Relaxed structures from a DFT study of an ordered monolayer of C6H6O (R-OH → RO* + ½ H2, R = phenyl) on bare Cu(111)

They can include metastable forms, forms that only their symmetry keeps from distorting, and reference structures, such as a clean host or a free molecule. Many lattices were held, and may come from another functional. Learned potentials proposed many of the starting structures, and made any amorphous part.

A slab (12 C, 28 Cu, 10 H and 2 O atoms), relaxed in rev-vdW-DF2 with the first 14 atoms held:
52
Lattice="5.035 4.3604 0 -6.2938 2.1802 0 0 0 30" pbc="T T F"
Cu -2.518 1.453 1
Cu 0 1.453 1
Cu -3.776 3.634 1
Cu -1.259 3.634 1
Cu 1.259 3.634 1
Cu 3.776 3.634 1
Cu 0 5.814 1
Cu -1.259 0.727 3.055
Cu -5.035 2.907 3.055
Cu -2.518 2.907 3.055
Cu 0 2.907 3.055
Cu 2.517 2.907 3.055
Cu -1.259 5.087 3.055
Cu 1.259 5.087 3.055
Cu -3.776 2.14 5.145
Cu 1.257 2.166 5.117
Cu -1.266 6.505 5.141
Cu -1.277 2.17 5.168
Cu 0.007 4.333 5.157
Cu 2.532 4.333 5.174
Cu -2.504 4.355 5.153
Cu 0.014 1.434 7.167
Cu 1.237 3.543 7.221
Cu -3.777 3.597 7.157
Cu 0.045 5.842 7.209
Cu -2.5 1.467 7.282
Cu -1.263 3.552 7.278
Cu 3.771 3.618 7.287
O 2.287 4.397 8.716
O -1.096 5.035 8.667
H -4.666 2.426 9.961
H 0.816 2.68 10.049
C -1.058 5.172 10.03
C 2.235 4.303 10.078
H -1.381 1.536 10.374
H -2.484 3.591 10.36
C -0.233 6.143 10.612
C 1.408 3.348 10.684
C -1.832 4.329 10.835
C -2.035 0.811 10.867
C -5.206 1.89 11.998
C 1.335 3.282 12.073
C -1.76 4.448 12.22
C -2.118 0.734 12.253
H -4.542 2.631 12.446
H 0.67 2.551 12.539
H -2.368 3.79 12.847
C -0.929 5.404 12.807
H -1.518 1.413 12.864
C 2.085 4.153 12.864
H -0.872 5.488 13.896
H 2.02 4.102 13.953

A slab (12 C, 28 Cu, 10 H and 2 O atoms), relaxed in rev-vdW-DF2 with the first 14 atoms held:
52
Lattice="-6.2938 6.5407 0 -3.7763 -2.1802 0 0 0 30" pbc="T T F"
Cu -3.776 -0.727 1
Cu -1.259 -0.727 1
Cu -5.035 1.453 1
Cu -2.518 1.453 1
Cu -8.811 3.634 1
Cu -6.294 3.634 1
Cu -3.776 3.634 1
Cu -2.518 -1.453 3.055
Cu -6.294 0.727 3.055
Cu -3.776 0.727 3.055
Cu -1.259 0.727 3.055
Cu -7.553 2.907 3.055
Cu -5.035 2.907 3.055
Cu -6.294 5.087 3.055
Cu -2.513 -0.009 5.116
Cu -3.789 2.189 5.128
Cu -5.013 0.016 5.166
Cu -6.3 2.174 5.169
Cu -7.547 4.354 5.168
Cu -5.033 4.365 5.17
Cu -6.299 6.534 5.159
Cu -2.511 1.461 7.145
Cu -3.81 -0.692 7.231
Cu -1.249 -0.693 7.212
Cu -8.826 3.589 7.241
Cu -6.336 3.641 7.237
Cu -3.737 3.627 7.233
Cu -5.02 1.41 7.274
O -2.508 -1.447 8.66
O -5.044 2.97 8.684
H -1.805 0.843 9.721
C -2.569 -1.149 10
C -5.06 3.041 10.057
H -7.166 3.461 10.128
H -2.951 2.674 10.262
C -2.177 0.111 10.449
H -5.805 5.62 10.553
C -6.256 3.335 10.717
C -3.887 2.858 10.792
C -9.281 4.424 10.915
C -2.195 0.394 11.811
C -6.274 3.454 12.104
H -1.817 1.356 12.153
C -3.921 2.971 12.182
C -9.309 4.722 12.275
H -7.213 3.685 12.604
C -2.622 -0.56 12.733
H -2.998 2.875 12.753
C -5.108 3.268 12.846
H -9.649 3.956 12.975
H -2.628 -0.33 13.801
H -5.122 3.369 13.934

A slab (12 C, 28 Cu, 10 H and 2 O atoms), relaxed in rev-vdW-DF2 with the first 14 atoms held:
52
Lattice="-6.2938 6.5407 0 -3.7763 -2.1802 0 0 0 30" pbc="T T F"
Cu -3.776 -0.727 1
Cu -1.259 -0.727 1
Cu -5.035 1.453 1
Cu -2.518 1.453 1
Cu -8.811 3.634 1
Cu -6.294 3.634 1
Cu -3.776 3.634 1
Cu -2.518 -1.453 3.055
Cu -6.294 0.727 3.055
Cu -3.776 0.727 3.055
Cu -1.259 0.727 3.055
Cu -7.553 2.907 3.055
Cu -5.035 2.907 3.055
Cu -6.294 5.087 3.055
Cu -0.007 0 5.137
Cu -6.29 2.156 5.144
Cu -3.78 2.175 5.136
Cu -7.564 4.375 5.144
Cu -5.027 4.365 5.138
Cu -5.03 -0.009 5.186
Cu -2.519 -0.002 5.186
Cu -2.504 1.441 7.239
Cu -5.088 1.451 7.227
Cu -8.802 3.615 7.211
Cu -6.317 3.627 7.151
Cu -3.801 3.666 7.231
Cu -3.768 -0.71 7.271
Cu -7.543 5.795 7.255
O -3.828 2.102 8.681
O -9.938 4.424 8.771
H -4.776 4.514 9.555
H -1.714 1.52 10.038
C -9.383 4.264 10.02
C -3.788 2.026 10.05
H -5.879 2.465 10.314
C -8.646 3.114 10.318
C -2.576 1.73 10.673
H -3.758 -0.377 10.773
C -4.938 2.228 10.815
C -3.225 -1.293 11.004
C -8.049 2.967 11.566
H -7.482 2.068 11.776
C -2.502 1.66 12.06
C -4.853 2.161 12.205
C -2.65 -1.465 12.262
H -1.55 1.417 12.533
C -8.198 3.938 12.553
C -3.641 1.881 12.835
H -5.742 2.349 12.809
H -2.776 -0.686 13.015
H -7.733 3.812 13.534
H -3.587 1.83 13.926

A slab (12 C, 32 Cu, 10 H and 2 O atoms), relaxed in rev-vdW-DF2 with the first 16 atoms held:
56
Lattice="0 8.7209 0 -5.035 0 0 0 0 30" pbc="T T F"
Cu -2.518 1.453 1
Cu 0 1.453 1
Cu -3.776 3.634 1
Cu -1.259 3.634 1
Cu -2.518 5.814 1
Cu 0 5.814 1
Cu -3.776 7.994 1
Cu -1.259 7.994 1
Cu -3.776 0.727 3.055
Cu -1.259 0.727 3.055
Cu -2.518 2.907 3.055
Cu 0 2.907 3.055
Cu -3.776 5.087 3.055
Cu -1.259 5.087 3.055
Cu -2.518 7.267 3.055
Cu 0 7.267 3.055
Cu -3.785 2.168 5.125
Cu -1.248 2.169 5.132
Cu 0 4.333 5.125
Cu -3.768 6.528 5.126
Cu -1.27 6.529 5.131
Cu -2.517 8.694 5.125
Cu -2.517 4.343 5.206
Cu 0 8.703 5.205
Cu -2.514 1.43 7.12
Cu -0.005 5.79 7.121
Cu -5.026 1.396 7.252
Cu -3.754 3.622 7.25
Cu -1.296 3.632 7.261
Cu -2.528 5.757 7.253
Cu -3.799 7.982 7.25
Cu -1.223 7.992 7.258
O -0.035 2.871 8.679
O -2.481 7.235 8.678
C -2.494 7.177 10.05
H -3.371 1.437 10.093
C -0.003 2.815 10.05
H -4.152 5.788 10.114
H -1.665 4.179 10.287
H -0.84 8.553 10.265
C -4.089 2.008 10.692
C -3.429 6.363 10.703
C -0.924 3.558 10.8
C -1.569 7.926 10.787
C -4.068 1.943 12.085
C -3.43 6.297 12.096
C -0.894 3.483 12.193
C -1.577 7.848 12.18
H -3.322 1.311 12.574
H -4.166 5.661 12.595
H -0.844 8.429 12.745
C -4.987 2.678 12.84
H -1.623 4.059 12.768
C -2.505 7.036 12.84
H -4.968 2.624 13.931
H -2.508 6.98 13.931

A slab (12 C, 32 Cu, 10 H and 2 O atoms), relaxed in rev-vdW-DF2 with the first 16 atoms held:
56
Lattice="-5.035 4.3604 0 -5.035 -4.3604 0 0 0 30" pbc="T T F"
Cu -5.035 -2.907 1
Cu -8.811 -0.727 1
Cu -6.294 -0.727 1
Cu -3.776 -0.727 1
Cu -1.259 -0.727 1
Cu -7.552 1.453 1
Cu -5.035 1.453 1
Cu -2.518 1.453 1
Cu -7.553 -1.454 3.055
Cu -5.035 -1.454 3.055
Cu -2.518 -1.454 3.055
Cu -8.811 0.727 3.055
Cu -6.294 0.727 3.055
Cu -3.776 0.727 3.055
Cu -1.259 0.727 3.055
Cu -5.035 2.907 3.055
Cu -7.542 -0.017 5.126
Cu -5.043 -0.02 5.119
Cu -2.506 -0.018 5.126
Cu -5.044 4.341 5.12
Cu -6.293 -2.196 5.16
Cu -3.774 -2.228 5.171
Cu -3.774 2.133 5.168
Cu -6.294 2.163 5.166
Cu -8.811 -0.755 7.14
Cu -3.773 -0.757 7.142
Cu -6.289 -0.776 7.207
Cu -1.253 -0.784 7.209
Cu -4.997 -2.914 7.252
Cu -7.601 1.448 7.274
Cu -4.991 1.441 7.25
Cu -2.561 1.457 7.267
O -6.296 0.684 8.663
O -1.283 0.655 8.657
H -4.951 3.14 9.885
H -4.198 -0.232 9.958
C -6.216 0.537 10.026
C -1.188 0.52 10.022
H -7.473 -2.126 10.429
H -8.217 1.276 10.363
C -5.041 0.039 10.604
C -5.463 3.835 10.561
C -7.307 0.887 10.83
C -1.854 1.417 10.863
C -5.375 3.685 11.943
C -4.96 -0.106 11.988
C -7.214 0.739 12.214
C -1.761 1.255 12.245
H -4.041 -0.497 12.43
H -4.791 2.859 12.354
C -6.044 0.246 12.798
C -1.009 0.211 12.791
H -8.069 1.014 12.836
H -2.283 1.958 12.898
H -5.977 0.131 13.882
H -0.947 0.088 13.875

A slab (12 C, 32 Cu, 10 H and 2 O atoms), relaxed in rev-vdW-DF2 with the first 16 atoms held:
56
Lattice="8.8112 2.1802 0 -2.5175 4.3604 0 0 0 30" pbc="T T F"
Cu 0 1.453 1
Cu 2.518 1.453 1
Cu 5.035 1.453 1
Cu -1.259 3.634 1
Cu 1.259 3.634 1
Cu 3.776 3.634 1
Cu 6.294 3.634 1
Cu 5.035 5.814 1
Cu 1.259 0.727 3.055
Cu 0 2.907 3.055
Cu 2.518 2.907 3.055
Cu 5.035 2.907 3.055
Cu 7.553 2.907 3.055
Cu 1.259 5.087 3.055
Cu 3.776 5.087 3.055
Cu 6.294 5.087 3.055
Cu -1.262 2.2 5.127
Cu 1.275 2.197 5.123
Cu 3.773 2.194 5.124
Cu -2.506 4.361 5.12
Cu 2.523 4.365 5.118
Cu 6.319 2.204 5.158
Cu 0.007 4.376 5.21
Cu 5.036 4.369 5.156
Cu 0.013 1.468 7.12
Cu 5.048 1.466 7.139
Cu 1.244 3.66 7.25
Cu 3.81 3.664 7.194
Cu 5.011 5.856 7.237
Cu 2.527 1.418 7.279
Cu 6.307 3.588 7.259
Cu -1.229 3.655 7.255
O 2.587 2.933 8.661
O 6.258 5.061 8.669
H 2.793 5.27 9.841
H 0.07 0.768 10.026
C 2.642 3.126 10.02
C 6.24 5.154 10.04
H 6.082 3.024 10.328
H 2.519 1.022 10.468
C 2.751 4.424 10.536
C 6.314 6.411 10.651
C 6.148 3.997 10.822
C 2.588 2.029 10.884
C 2.801 4.617 11.913
C -2.492 4.325 12.042
C 6.156 4.105 12.211
C 2.634 2.236 12.263
H 2.885 5.631 12.308
H 0.082 0.951 12.506
H 6.094 3.202 12.822
C 2.738 3.527 12.785
C 6.246 5.355 12.829
H 2.597 1.371 12.93
H 2.782 3.685 13.865
H 6.252 5.43 13.919

A slab (6 C, 20 Cu, 5 H and 1 O atoms), relaxed in rev-vdW-DF2 with the first 10 atoms held:
32
Lattice="-5.035 4.3604 0 -3.7763 -2.1802 0 0 0 30" pbc="T T F"
Cu -3.776 -0.727 1
Cu -1.259 -0.727 1
Cu -7.552 1.453 1
Cu -5.035 1.453 1
Cu -2.518 1.453 1
Cu -2.518 -1.453 3.055
Cu -6.294 0.727 3.055
Cu -3.776 0.727 3.055
Cu -1.259 0.727 3.055
Cu -5.035 2.907 3.055
Cu -3.765 2.145 5.143
Cu -6.3 2.178 5.142
Cu -5.05 -0.028 5.151
Cu -2.522 -0.022 5.15
Cu -5.049 4.333 5.151
Cu -3.781 -0.748 7.171
Cu -7.562 1.419 7.192
Cu -5.053 1.433 7.193
Cu -2.546 1.481 7.299
Cu -6.27 3.568 7.289
O -2.182 0.169 8.788
C -2.97 -0.296 9.796
H -4.112 1.531 9.939
H -6.988 2.162 9.908
C -2.76 -1.585 10.322
C -3.978 0.52 10.34
C -3.555 -2.043 11.373
C -4.764 0.047 11.39
H -5.55 0.686 11.804
H -4.649 3.492 11.771
C -4.558 -1.234 11.913
H -1.414 0.574 12.722

A slab (6 C, 20 Cu, 5 H and 1 O atoms), relaxed in rev-vdW-DF2 with the first 10 atoms held:
32
Lattice="-5.035 4.3604 0 -3.7763 -2.1802 0 0 0 30" pbc="T T F"
Cu -3.776 -0.727 1
Cu -1.259 -0.727 1
Cu -7.552 1.453 1
Cu -5.035 1.453 1
Cu -2.518 1.453 1
Cu -2.518 -1.453 3.055
Cu -6.294 0.727 3.055
Cu -3.776 0.727 3.055
Cu -1.259 0.727 3.055
Cu -5.035 2.907 3.055
Cu -2.529 -0.013 5.141
Cu -0.003 0.001 5.144
Cu -6.28 2.152 5.141
Cu -3.776 2.151 5.138
Cu -5.043 -0.024 5.187
Cu -7.556 1.444 7.185
Cu -2.496 1.447 7.239
Cu -6.286 3.604 7.186
Cu -3.765 -0.822 7.275
Cu -5.089 1.481 7.265
O -3.825 0.679 8.655
C -3.981 0.626 10.021
H -5.049 2.501 10.104
H -2.94 -1.256 10.205
C -3.481 -0.467 10.739
C -4.67 1.651 10.682
C -3.696 -0.542 12.115
C -4.877 1.564 12.059
H -5.43 2.359 12.567
H -3.316 -1.405 12.669
C -4.398 0.467 12.78
H -4.578 0.395 13.854

A slab (6 C, 20 Cu, 5 H and 1 O atoms), relaxed in rev-vdW-DF2 with the first 10 atoms held:
32
Lattice="-5.035 4.3604 0 -3.7763 -2.1802 0 0 0 30" pbc="T T F"
Cu -3.776 -0.727 1
Cu -1.259 -0.727 1
Cu -7.552 1.453 1
Cu -5.035 1.453 1
Cu -2.518 1.453 1
Cu -2.518 -1.453 3.055
Cu -6.294 0.727 3.055
Cu -3.776 0.727 3.055
Cu -1.259 0.727 3.055
Cu -5.035 2.907 3.055
Cu -2.52 -0.002 5.132
Cu -5.021 4.327 5.133
Cu -5.048 -0.022 5.16
Cu -6.303 2.149 5.159
Cu -3.776 2.159 5.151
Cu -3.77 -0.765 7.187
Cu -5.025 1.431 7.19
Cu -6.302 3.617 7.186
Cu -2.471 1.386 7.291
Cu -7.565 1.491 7.3
O -3.658 2.221 8.723
C -4.296 1.828 9.868
H -3.226 -0.044 9.985
H -5.468 3.637 10.003
C -3.999 0.583 10.445
C -5.263 2.66 10.455
C -4.685 0.168 11.586
C -5.94 2.232 11.597
H -4.46 -0.809 12.023
H -6.702 2.878 12.042
C -5.66 0.986 12.166
H -6.209 0.647 13.047
